Relaxed structures: P42/mnm TaO2(100) on Imm2 Cu2SnTe3(101)

7 cells of TaO2(100) on 2 of Cu2SnTe3(101), with [012] along [10-1]; the film is strained by −1.2% and −1.5% in the plane and +1.8% along its normal. The learned potential PET-MAD placed the film on the substrate, for up to three pairs of terminations. DFT then relaxed up to 6 Å on each side of the interface, with the rest of the substrate held and the rest of the film rigid, and the same atoms of each slab alone.

The interface (16 Cu, 70 O, 8 Sn, 35 Ta and 24 Te atoms), relaxed in r2SCAN+rVV10:
153
Lattice="7.4419 0 0 0 12.9193 0 0 0 40.32" pbc="T T F"
Te 3.774 2.288 7.24
Te 0.053 4.161 7.239
Te 3.505 6.458 7.247
Te 0.053 8.747 7.24
Te 3.774 10.621 7.239
Te 7.226 12.918 7.247
Sn 6.163 6.457 8.012
Sn 2.442 12.916 8.012
Cu 6.175 2.157 8.154
Cu 2.454 4.296 8.15
Cu 2.454 8.616 8.154
Cu 6.175 10.756 8.15
Te 6.268 2.322 10.725
Te 2.547 4.136 10.72
Te 2.547 8.781 10.725
Te 6.268 10.595 10.72
Te 2.288 0.002 10.912
Te 6.009 6.461 10.912
Sn 5.033 0 11.596
Sn 1.312 6.46 11.596
Cu 1.179 2.2 11.691
Cu 4.9 4.259 11.691
Cu 4.9 8.66 11.691
Cu 1.179 10.719 11.691
Te 1.366 2.326 14.237
Te 5.087 4.134 14.237
Te 5.087 8.786 14.237
Te 1.366 10.593 14.237
Te 4.826 0.001 14.461
Te 1.199 6.431 14.492
Cu 0.04 8.622 15.118
Sn 0.161 0 15.183
Cu 3.729 2.192 15.19
Cu 3.727 10.728 15.184
Cu 0.017 4.257 15.256
Sn 4.004 6.454 15.351
Te 3.652 2.321 17.748
Te 7.326 8.732 17.651
Te 3.533 10.66 17.729
Sn 5.666 6.45 17.843
Te 0.028 4.262 17.851
Te 7.286 0.016 18.041
Cu 6 10.78 18.045
Cu 6.104 2.221 18.177
Cu 2.138 8.772 18.73
Cu 2.373 4.24 18.905
Sn 2.611 0.06 19.08
Te 3.203 6.585 19.488
O 6.424 7.08 20.558
O 2.391 3.213 20.786
O 1.191 8.863 20.827
O 7.275 1.852 20.907
O 5.579 12.757 20.919
O 3.45 10.38 20.996
O 5.003 4.463 21.3
Ta 3.167 4.79 21.723
Ta 4.046 12.073 21.671
Ta 7.109 8.236 21.92
Ta 0.986 2.817 22.022
Ta 5.201 6.371 21.962
Ta 1.95 10.055 22.1
Ta 5.923 1.319 22.29
O 1.207 4.686 22.64
O 4.031 0.833 22.711
O 5.309 8.346 22.705
O 0.015 10.135 22.676
O 2.1 11.915 22.676
O 3.363 6.423 22.899
O 6.748 2.971 23.054
O 4.831 11.094 23.224
O 1.697 1.693 23.343
O 0.677 7.358 23.256
O 6.885 0.139 23.374
O 3.65 3.746 23.385
O 5.986 5.524 23.51
O 2.797 9.121 23.475
Ta 6.633 11.15 24.312
Ta 3.583 1.942 24.353
Ta 5.478 3.647 24.397
Ta 0.396 5.577 24.393
Ta 2.409 7.312 24.436
Ta 4.697 9.364 24.393
Ta 1.304 12.838 24.387
O 3.106 0.052 25.315
O 4.298 7.532 25.34
O 6.448 9.322 25.329
O 1.06 11.12 25.339
O 7.427 3.849 25.406
O 2.171 5.52 25.363
O 5.287 1.932 25.507
O 0.519 1.016 25.832
O 3.718 10.255 25.837
O 2.647 2.835 25.888
O 4.796 4.703 25.93
O 6.95 6.562 25.854
O 1.623 8.371 25.893
O 5.827 12.097 25.876
Ta 6.172 0.946 26.889
Ta 0.856 2.792 26.889
Ta 2.983 4.637 26.889
Ta 5.109 6.483 26.889
Ta 7.235 8.328 26.889
Ta 1.92 10.174 26.889
Ta 4.046 12.02 26.889
O 4.37 0.872 27.925
O 6.496 2.717 27.925
O 1.18 4.563 27.925
O 3.307 6.408 27.925
O 5.433 8.254 27.925
O 0.117 10.1 27.925
O 2.244 11.945 27.925
O 1.686 1.822 28.432
O 3.812 3.667 28.432
O 5.939 5.513 28.432
O 0.623 7.359 28.432
O 2.749 9.204 28.432
O 4.875 11.05 28.432
O 7.002 12.896 28.432
Ta 1.399 0.008 29.39
Ta 3.525 1.853 29.39
Ta 5.652 3.699 29.39
Ta 0.336 5.545 29.39
Ta 2.462 7.39 29.39
Ta 4.589 9.236 29.39
Ta 6.715 11.082 29.39
O 3.248 0.025 30.398
O 5.374 1.87 30.398
O 0.058 3.716 30.398
O 2.185 5.562 30.398
O 4.311 7.407 30.398
O 6.437 9.253 30.398
O 1.121 11.099 30.398
O 0.685 0.827 31.122
O 2.811 2.673 31.122
O 4.938 4.518 31.122
O 7.064 6.364 31.122
O 1.748 8.21 31.122
O 3.874 10.055 31.122
O 6.001 11.901 31.122
Ta 6.209 0.891 31.794
Ta 0.893 2.737 31.794
Ta 3.019 4.583 31.794
Ta 5.145 6.428 31.794
Ta 7.272 8.274 31.794
Ta 1.956 10.12 31.794
Ta 4.082 11.965 31.794
O 4.854 0.305 33.048
O 6.981 2.15 33.048
O 1.665 3.996 33.048
O 3.791 5.841 33.048
O 5.917 7.687 33.048
O 0.602 9.533 33.048
O 2.728 11.378 33.048

The strained slab of P42/mnm TaO2(100) alone (70 O and 35 Ta atoms), relaxed in r2SCAN+rVV10:
105
Lattice="7.4419 0 0 0 12.9193 0 0 0 25.6" pbc="T T F"
O 0.843 9.179 6.5
O 0.082 1.516 6.625
O 2.075 3.312 6.599
O 4.475 4.905 6.921
O 6.573 6.783 6.899
O 3.378 10.55 6.903
O 5.555 12.365 6.924
Ta 6.233 1.012 7.889
Ta 2.813 4.482 7.864
Ta 7.23 8.372 7.898
Ta 1.733 10.117 7.943
Ta 5.161 6.28 8.005
Ta 4.11 11.855 8.012
Ta 0.866 2.672 8.092
O 4.28 0.878 8.628
O 3.199 6.412 8.555
O 6.353 2.857 8.674
O 0.996 4.634 8.705
O 5.303 8.209 8.656
O 7.281 10.187 8.706
O 2.192 12 8.675
O 3.727 3.598 9.29
O 0.585 7.308 9.292
O 2.704 9.161 9.288
O 6.984 12.892 9.304
O 1.743 1.662 9.379
O 4.851 10.909 9.445
O 5.952 5.433 9.472
Ta 2.438 7.333 10.308
Ta 3.599 1.823 10.377
Ta 5.534 3.572 10.401
Ta 0.417 5.557 10.417
Ta 4.472 9.053 10.386
Ta 6.749 11.098 10.411
Ta 1.311 12.767 10.388
O 5.392 1.764 11.319
O 0.015 3.721 11.293
O 2.196 5.489 11.301
O 4.283 7.297 11.311
O 6.33 9.213 11.291
O 3.207 12.888 11.287
O 1.105 10.998 11.35
O 0.572 0.914 11.87
O 2.666 2.734 11.857
O 4.799 4.593 11.891
O 6.915 6.45 11.867
O 1.585 8.285 11.86
O 3.722 10.114 11.869
O 5.823 11.96 11.888
Ta 6.164 0.847 12.875
Ta 0.848 2.693 12.875
Ta 2.975 4.539 12.875
Ta 5.101 6.384 12.875
Ta 7.227 8.23 12.875
Ta 1.911 10.075 12.875
Ta 4.038 11.921 12.875
O 4.362 0.773 13.911
O 6.488 2.619 13.911
O 1.172 4.464 13.911
O 3.299 6.31 13.911
O 5.425 8.155 13.911
O 0.109 10.001 13.911
O 2.236 11.847 13.911
O 1.678 1.723 14.418
O 3.804 3.569 14.418
O 5.931 5.414 14.418
O 0.615 7.26 14.418
O 2.741 9.106 14.418
O 4.867 10.951 14.418
O 6.994 12.797 14.418
Ta 3.517 1.755 15.377
Ta 5.644 3.6 15.377
Ta 0.328 5.446 15.377
Ta 2.454 7.292 15.377
Ta 4.58 9.137 15.377
Ta 6.707 10.983 15.377
Ta 1.391 12.829 15.377
O 5.366 1.772 16.385
O 0.05 3.618 16.385
O 2.176 5.463 16.385
O 4.303 7.309 16.385
O 6.429 9.155 16.385
O 1.113 11 16.385
O 3.24 12.846 16.385
O 0.677 0.729 17.108
O 2.803 2.574 17.108
O 4.929 4.42 17.108
O 7.056 6.266 17.108
O 1.74 8.111 17.108
O 3.866 9.957 17.108
O 5.993 11.803 17.108
Ta 6.2 0.793 17.78
Ta 0.885 2.639 17.78
Ta 3.011 4.484 17.78
Ta 5.137 6.33 17.78
Ta 7.264 8.175 17.78
Ta 1.948 10.021 17.78
Ta 4.074 11.867 17.78
O 4.846 0.206 19.035
O 6.972 2.052 19.035
O 1.657 3.897 19.035
O 3.783 5.743 19.035
O 5.909 7.589 19.035
O 0.594 9.434 19.035
O 2.72 11.28 19.035
